Relaxed structures: Pnma GeSe(001) on F-43m ZnS(110)

1 cell of GeSe(001) on 2 of ZnS(110), with [010] along [1-10]; the film is strained by +0.3% and −1.5% in the plane and +0.7% along its normal. The learned potential PET-MAD placed the film on the substrate, for up to three pairs of terminations. DFT then relaxed up to 6 Å on each side of the interface, with the rest of the substrate held and the rest of the film rigid, and the same atoms of each slab alone.

The interface (20 Ge, 20 S, 20 Se and 20 Zn atoms), relaxed in r2SCAN+rVV10:
80
Lattice="3.7975 0 0 0 10.7409 0 0 0 56" pbc="T T F"
S 3.796 4.121 6.8
S 3.796 9.491 6.8
Zn 1.896 3.067 7.365
Zn 1.896 8.438 7.365
Zn 0.002 5.366 8.74
Zn 0.002 10.737 8.74
S 1.9 1.343 8.842
S 1.9 6.714 8.842
Zn 1.9 2.696 10.748
S 0.001 4.047 10.699
Zn 1.9 8.066 10.748
S 0.001 9.418 10.699
Zn 0 0 12.618
S 1.899 1.343 12.618
Zn 0 5.37 12.618
S 1.899 6.713 12.618
Zn 1.899 2.685 14.517
S 0 4.028 14.517
Zn 1.899 8.056 14.517
S 0 9.398 14.517
Zn 0 0 16.416
S 1.899 1.343 16.416
Zn 0 5.37 16.416
S 1.899 6.713 16.416
Zn 1.899 2.685 18.315
S 0 4.028 18.315
Zn 1.899 8.056 18.315
S 0 9.398 18.315
S 1.901 1.333 20.218
Zn 0.002 5.409 20.181
S 1.901 6.749 20.238
Zn 0.002 10.723 20.206
S 0.004 4.03 22.048
Zn 1.903 2.703 22.119
S 0.004 9.386 22.139
Zn 1.903 8.007 22.234
Zn 0.005 0.395 23.579
Zn 0.006 5.508 23.807
S 1.904 1.491 24.107
S 1.905 6.736 24.146
Ge 0.016 3.999 26.011
Se 0.016 1.777 27.184
Se 1.915 4.921 27.403
Ge 1.916 7.511 27.693
Ge 1.915 2.178 28.898
Se 0.018 7.239 29.405
Se 1.917 10.415 29.424
Ge 0.018 4.707 30.049
Ge 0.018 10.134 31.136
Se 1.917 5.023 31.732
Se 0.019 1.872 31.814
Ge 1.919 7.504 32.295
Ge 1.917 2.135 33.519
Se 0.018 7.241 33.997
Se 1.913 10.399 34.126
Ge 0.013 4.768 34.591
Ge 0.014 10.136 35.824
Se 1.913 5.03 36.292
Se 0.019 1.872 36.416
Ge 1.919 7.504 36.897
Ge 1.917 2.135 38.12
Se 0.018 7.241 38.599
Se 1.913 10.399 38.728
Ge 0.013 4.768 39.193
Ge 0.014 10.136 40.425
Se 1.913 5.03 40.894
Se 0.019 1.872 41.017
Ge 1.919 7.504 41.499
Ge 1.917 2.135 42.722
Se 0.018 7.241 43.201
Se 1.913 10.399 43.329
Ge 0.012 4.773 43.868
Ge 0.014 10.069 45.009
Se 1.912 5.053 45.553
Se 0.02 1.84 45.654
Ge 1.912 7.525 46.224
Ge 1.917 2.161 47.312
Se 1.917 10.347 47.831
Se 0.013 7.116 47.89
Ge 0.018 9.33 49.182

The strained slab of Pnma GeSe(001) alone (20 Ge and 20 Se atoms), relaxed in r2SCAN+rVV10:
40
Lattice="3.7975 0 0 0 10.7409 0 0 0 38.4" pbc="T T F"
Ge 0.02 3.973 7.568
Se 0.019 1.751 8.841
Se 1.918 4.957 8.955
Ge 1.917 7.533 9.409
Ge 1.918 2.159 10.533
Se 0.018 7.234 11.088
Se 1.918 10.413 11.132
Ge 0.018 4.689 11.699
Ge 0.019 10.136 12.84
Se 1.917 5.017 13.386
Se 0.019 1.868 13.503
Ge 1.919 7.501 13.984
Ge 1.918 2.131 15.208
Se 0.018 7.237 15.687
Se 1.914 10.395 15.815
Ge 0.013 4.764 16.281
Ge 0.015 10.132 17.513
Se 1.914 5.027 17.981
Se 0.019 1.868 18.105
Ge 1.919 7.501 18.586
Ge 1.918 2.131 19.81
Se 0.018 7.237 20.288
Se 1.914 10.395 20.417
Ge 0.013 4.764 20.883
Ge 0.015 10.132 22.115
Se 1.914 5.027 22.583
Se 0.019 1.868 22.707
Ge 1.919 7.501 23.188
Ge 1.918 2.131 24.412
Se 0.018 7.237 24.89
Se 1.914 10.395 25.019
Ge 0.013 4.77 25.558
Ge 0.015 10.066 26.699
Se 1.913 5.05 27.242
Se 0.02 1.836 27.344
Ge 1.912 7.521 27.913
Ge 1.917 2.157 29.002
Se 1.917 10.343 29.52
Se 0.013 7.112 29.579
Ge 0.018 9.326 30.872
